Relaxed structures: Mn3AuN

Biaxial strain was applied to Mn3AuN in the (110) plane. Positive strain is tensile. The atoms and the rest of the lattice relaxed, so that the only stress is the imposed one.

Mn3AuN (P-4m2), spin-polarized, relaxed in SCAN (VASP):
{"group": "P-4m2", "cell": {"a": 4.036, "c": 3.945}, "sites": [["Au", "1a", 0, 0, 0], ["Mn", "1b", 0.5, 0.5, 0], ["Mn", "2g", 0, 0.5, 0.4809], ["N", "1c", 0.5, 0.5, 0.5]]}

Mn3AuN (P-4m2), -3% biaxial strain in the (110) plane, spin-polarized, relaxed in r2SCAN (VASP):
{"group": "C222", "cell": {"a": 5.589, "b": 5.911, "c": 3.846}, "sites": [["Au", "2a", 0, 0, 0], ["Mn", "2b", 0, 0.5, 0], ["Mn", "4k", 0.25, 0.25, 0.516], ["N", "2c", 0, 0.5, 0.5]]}

Mn3AuN (P-4m2), -1.5% biaxial strain in the (110) plane, spin-polarized, relaxed in r2SCAN (VASP):
{"group": "C222", "cell": {"a": 5.675, "b": 5.832, "c": 3.906}, "sites": [["Au", "2a", 0, 0, 0], ["Mn", "2b", 0, 0.5, 0], ["Mn", "4k", 0.25, 0.25, 0.5154], ["N", "2c", 0, 0.5, 0.5]]}

Mn3AuN (P-4m2), -1.5% biaxial strain in the (110) plane, spin-polarized, relaxed in PBEsol (VASP):
{"group": "C222", "cell": {"a": 5.455, "b": 5.602, "c": 3.747}, "sites": [["Au", "2a", 0, 0, 0], ["Mn", "2b", 0, 0.5, 0], ["Mn", "4k", 0.25, 0.25, 0.5153], ["N", "2c", 0, 0.5, 0.5]]}

Mn3AuN (P-4m2), +1.5% biaxial strain in the (110) plane, spin-polarized, relaxed in r2SCAN (VASP):
{"group": "C222", "cell": {"a": 5.697, "b": 5.848, "c": 4.025}, "sites": [["Au", "2a", 0, 0, 0], ["Mn", "2b", 0, 0.5, 0], ["Mn", "4k", 0.25, 0.25, 0.486], ["N", "2c", 0, 0.5, 0.5]]}

Mn3AuN (P-4m2), +1.5% biaxial strain in the (110) plane, spin-polarized, relaxed in PBEsol (VASP):
{"group": "C222", "cell": {"a": 5.481, "b": 5.621, "c": 3.861}, "sites": [["Au", "2a", 0, 0, 0], ["Mn", "2b", 0, 0.5, 0], ["Mn", "4k", 0.25, 0.25, 0.4801], ["N", "2c", 0, 0.5, 0.5]]}

Mn3AuN (P-4m2), +3% biaxial strain in the (110) plane, spin-polarized, relaxed in r2SCAN (VASP):
{"group": "C222", "cell": {"a": 5.641, "b": 5.935, "c": 4.084}, "sites": [["Au", "2a", 0, 0, 0], ["Mn", "2b", 0, 0.5, 0], ["Mn", "4k", 0.25, 0.25, 0.4862], ["N", "2c", 0, 0.5, 0.5]]}

Mn3AuN (P-4m2), +3% biaxial strain in the (110) plane, spin-polarized, relaxed in PBEsol (VASP):
{"group": "C222", "cell": {"a": 5.429, "b": 5.704, "c": 3.918}, "sites": [["Au", "2a", 0, 0, 0], ["Mn", "2b", 0, 0.5, 0], ["Mn", "4k", 0.25, 0.25, 0.4778], ["N", "2c", 0, 0.5, 0.5]]}

Mn3AuN (P-4m2), +3% biaxial strain in the (110) plane, spin-polarized, relaxed in SCAN (VASP):
{"group": "C222", "cell": {"a": 5.586, "b": 5.879, "c": 4.063}, "sites": [["Au", "2a", 0, 0, 0], ["Mn", "2b", 0, 0.5, 0], ["Mn", "4k", 0.25, 0.25, 0.4807], ["N", "2c", 0, 0.5, 0.5]]}

Mn3AuN (P-4m2), +3% biaxial strain in the (110) plane, other dimensions held, spin-polarized, relaxed in r2SCAN (VASP):
{"group": "C222", "cell": {"a": 5.762, "b": 5.935, "c": 4.084}, "sites": [["Au", "2a", 0, 0, 0], ["Mn", "2b", 0, 0.5, 0], ["Mn", "4k", 0.25, 0.25, 0.4868], ["N", "2c", 0, 0.5, 0.5]]}

Mn3AuN (P-4m2), +3% biaxial strain in the (110) plane, other dimensions held, spin-polarized, relaxed in PBEsol (VASP):
{"group": "C222", "cell": {"a": 5.538, "b": 5.704, "c": 3.918}, "sites": [["Au", "2a", 0, 0, 0], ["Mn", "2b", 0, 0.5, 0], ["Mn", "4k", 0.25, 0.25, 0.478], ["N", "2c", 0, 0.5, 0.5]]}
